Relaxed point defects in Ba2B4Se13 (P21/c)

Each is one defect in a periodic cell, named by the atoms that it adds and removes. Nearby atoms may have rearranged, and its site needn't be the most stable one. Unless it was free, the lattice is the bulk crystal's, which may come from another functional.

One interstitial H atom (B16Ba8HSe52, charge +1), loosely relaxed in r2SCAN:
77
Lattice="0 -11.786 0 -12.889 0 0.0518 3.015 0 -12.7509" pbc="T T T"
Se 1.716 -9.624 -12.663
Se 1.893 -4.542 -12.595
Se 0.613 -1.336 -12.529
B -7.194 -8.518 -12.39
Se -2.982 -2.647 -11.977
Se -1.159 -4.202 -11.862
B -9.724 -3.243 -11.573
B -3.561 -9.149 -11.371
Se 0.533 -7.947 -11.429
Ba -5.516 -4.767 -11.32
Se -1.969 -10.397 -11.107
Se -3.101 -7.197 -11.035
Se 2.034 -1.794 -10.672
Se -6.788 -8.337 -10.409
Se -5.07 -10.004 -10.345
B -0.649 -9.087 -10.182
Se -8.733 -4.429 -10.204
Se -6.653 -1.686 -9.965
Ba -9.212 -10.683 -9.872
Ba 0.873 -4.71 -9.152
Se -1.671 -7.597 -9.148
Se 0.407 -10.339 -8.922
B -7.68 -3.182 -8.937
Se -3.298 -4.084 -8.715
Se -1.568 -2.43 -8.622
Se -10.368 -7.693 -8.479
Se -5.247 -1.3 -8.07
Se -6.393 -4.483 -7.975
Ba -2.791 -10.773 -7.713
Se -8.887 -2.047 -7.71
B 1.395 -9.135 -7.56
B -4.8 -3.239 -7.621
Se -7.157 -10.127 -7.192
Se -5.327 -8.578 -7.101
Se -8.925 -7.224 -6.64
B -1.194 -2.594 -6.613
Se -10.238 -10.407 -6.482
Se 0.122 -8.034 -6.378
Se -9.998 -3.729 -6.423
Se 0.384 -1.341 -6.226
B -8.633 -9.175 -6.127
Se -0.883 -4.552 -6.146
Se -4.49 -3.255 -5.607
Se -2.664 -1.7 -5.489
B -11.229 -2.63 -5.2
B -5 -8.563 -5.088
Se -0.903 -9.719 -5.013
Ba -6.992 -1.078 -4.976
Se -3.405 -7.307 -4.774
Se -4.553 -10.49 -4.605
Se 0.537 -4.083 -4.29
Se -8.26 -9.293 -4.105
Se -6.49 -7.675 -4.007
B -2.121 -8.594 -3.789
Se -10.23 -1.443 -3.837
Ba -10.723 -7.039 -3.697
Se -8.17 -4.199 -3.603
Ba -0.632 -1.163 -2.783
Se -3.14 -10.066 -2.727
B -9.198 -2.705 -2.575
Se -1.055 -7.338 -2.536
Se -4.822 -1.836 -2.348
Se -3.067 -3.464 -2.247
Se -11.843 -9.983 -2.057
Se -6.79 -4.609 -1.688
Se -7.895 -1.418 -1.598
Ba -4.177 -6.764 -1.478
Se -10.404 -3.835 -1.344
B -0.089 -8.533 -1.161
B -6.312 -2.676 -1.238
H -7.792 -10.299 -0.868
Se -8.863 -7.565 -0.843
Se -6.923 -9.083 -0.68
Se -10.476 -10.465 -0.156
B -2.704 -3.298 -0.234
Se -11.725 -7.23 -0.104
Se -11.509 -2.15 -0.054

One interstitial H atom (B16Ba8HSe52, charge -1), loosely relaxed in r2SCAN:
77
Lattice="0 -11.786 0 -12.889 0 0.0518 3.015 0 -12.7509" pbc="T T T"
Se 1.863 -4.579 -12.601
B -7.128 -8.564 -12.476
Se 0.493 -1.442 -12.474
H 1.095 -8.77 -12.002
Se -3.037 -2.691 -11.997
Se -1.271 -4.302 -11.877
B -9.77 -3.272 -11.581
B -3.564 -9.045 -11.345
Ba -5.554 -4.804 -11.316
Se -1.904 -10.207 -11.071
Se 0.386 -7.603 -11.091
Se -3.251 -7.151 -10.689
Se 1.987 -1.834 -10.663
Se -6.808 -8.462 -10.46
Se -5.035 -10.064 -10.372
Se -8.775 -4.459 -10.213
Ba -9.351 -10.528 -10.12
B -0.738 -8.887 -9.963
Se -6.732 -1.688 -9.981
Ba 0.803 -4.786 -9.178
B -7.74 -3.193 -8.949
Se 0.363 -10.236 -8.842
Se -1.898 -7.617 -8.777
Se -3.375 -4.068 -8.711
Se -1.602 -2.46 -8.613
Se -10.384 -7.642 -8.346
Se -5.344 -1.287 -8.075
Se -6.447 -4.476 -7.971
Ba -2.859 -10.807 -7.752
Se -8.958 -2.077 -7.713
B -4.866 -3.213 -7.619
B 1.39 -9.118 -7.463
Se -7.238 -10.1 -7.241
Se -5.363 -8.602 -7.099
B -1.222 -2.646 -6.608
Se -10.225 -10.44 -6.49
Se -8.948 -7.231 -6.488
Se -10.046 -3.785 -6.437
Se 0.168 -8.077 -6.182
Se 0.356 -1.394 -6.224
B -8.649 -9.2 -6.061
Se -0.922 -4.606 -6.138
Se -4.553 -3.222 -5.606
Se -2.662 -1.735 -5.473
B -11.274 -2.694 -5.195
B -5.025 -8.65 -5.088
Se -0.957 -9.835 -5.028
Ba -7.088 -1.042 -4.983
Se -4.589 -10.59 -4.67
Se -3.426 -7.419 -4.693
Se 0.481 -4.12 -4.279
Se -8.263 -9.382 -4.053
Se -6.477 -7.791 -3.947
B -2.147 -8.739 -3.754
Se -10.279 -1.516 -3.828
Se -8.187 -4.248 -3.601
Ba -10.678 -7.019 -3.509
Se -3.194 -10.225 -2.711
B -9.223 -2.764 -2.573
Ba -0.685 -1.002 -2.644
Se -1.046 -7.531 -2.517
Se -4.846 -1.872 -2.355
Se -11.54 -10.004 -2.264
Se -3.091 -3.505 -2.233
Se -6.777 -4.661 -1.709
Se -7.93 -1.463 -1.623
B -0.02 -8.833 -1.274
Ba -4.219 -6.986 -1.327
Se -10.428 -3.882 -1.319
B -6.347 -2.717 -1.262
Se -8.728 -7.499 -0.765
Se -6.806 -8.936 -0.615
Se -10.282 -10.506 -0.305
Se -1.231 -10.13 -0.298
B -2.782 -3.392 -0.207
Se -11.544 -2.177 -0.054
Se -11.846 -7.484 -0.043

One interstitial H atom (B16Ba8HSe52, atomic moments summing to 0.6 μB), loosely relaxed in r2SCAN:
77
Lattice="0 -11.786 0 -12.889 0 0.0518 3.015 0 -12.7509" pbc="T T T"
Se 1.698 -9.753 -12.716
Se 1.871 -4.544 -12.572
B -7.088 -8.369 -12.49
Se 0.593 -1.354 -12.543
Se -3.005 -2.63 -11.998
Se -1.198 -4.209 -11.873
B -9.735 -3.223 -11.592
B -3.476 -9.355 -11.514
Se 0.56 -8.074 -11.446
Ba -5.468 -4.852 -11.349
Se -3.067 -7.357 -11.227
Se -1.885 -10.536 -10.997
Se 2.04 -1.758 -10.69
Se -6.696 -8.309 -10.465
Se -5.045 -10.043 -10.395
Se -8.722 -4.404 -10.237
B -0.627 -9.15 -10.149
Se -6.681 -1.654 -9.983
Ba -9.18 -10.553 -9.936
Se -1.693 -7.608 -9.267
Ba 0.875 -4.698 -9.172
B -7.693 -3.153 -8.959
Se 0.438 -10.317 -8.823
Se -3.323 -4.063 -8.724
Se -1.574 -2.425 -8.632
Se -10.377 -7.65 -8.379
Se -5.269 -1.262 -8.094
Se -6.41 -4.45 -7.99
Ba -2.799 -10.717 -7.721
Se -8.908 -2.029 -7.726
B -4.823 -3.2 -7.64
B 1.408 -9.107 -7.463
Se -7.186 -10.051 -7.198
Se -5.326 -8.533 -7.105
B -1.2 -2.593 -6.625
Se -10.197 -10.4 -6.451
Se -8.953 -7.181 -6.526
Se -10.006 -3.725 -6.436
Se 0.176 -8.036 -6.225
Se -0.89 -4.55 -6.155
Se 0.381 -1.343 -6.237
B -8.632 -9.138 -6.061
Se -4.516 -3.211 -5.624
Se -2.665 -1.679 -5.51
B -11.24 -2.632 -5.205
B -5.004 -8.561 -5.09
Se -0.926 -9.752 -4.977
Ba -7.033 -1.023 -4.985
Se -3.404 -7.325 -4.744
Se -4.569 -10.498 -4.631
Se 0.524 -4.076 -4.296
Se -8.256 -9.287 -4.051
Se -6.474 -7.693 -3.972
B -2.138 -8.625 -3.753
Se -10.257 -1.444 -3.833
Se -8.158 -4.165 -3.625
Ba -10.702 -6.961 -3.458
Ba -0.66 -1.119 -2.799
Se -3.182 -10.102 -2.72
B -9.199 -2.698 -2.581
Se -1.101 -7.382 -2.478
Se -4.787 -1.792 -2.351
Se -3.078 -3.473 -2.252
Se -11.793 -9.961 -2.084
Se -6.753 -4.559 -1.731
Se -7.903 -1.396 -1.63
Ba -4.295 -6.875 -1.427
Se -10.385 -3.819 -1.317
B -6.304 -2.63 -1.267
B -0.094 -8.586 -1.132
H -8.145 -10.188 -0.762
Se -6.736 -9.619 -0.789
Se -8.707 -7.35 -0.824
Se -10.384 -10.362 -0.198
B -2.725 -3.316 -0.236
Se -11.549 -2.126 -0.099
Se -11.811 -7.272 -0.032
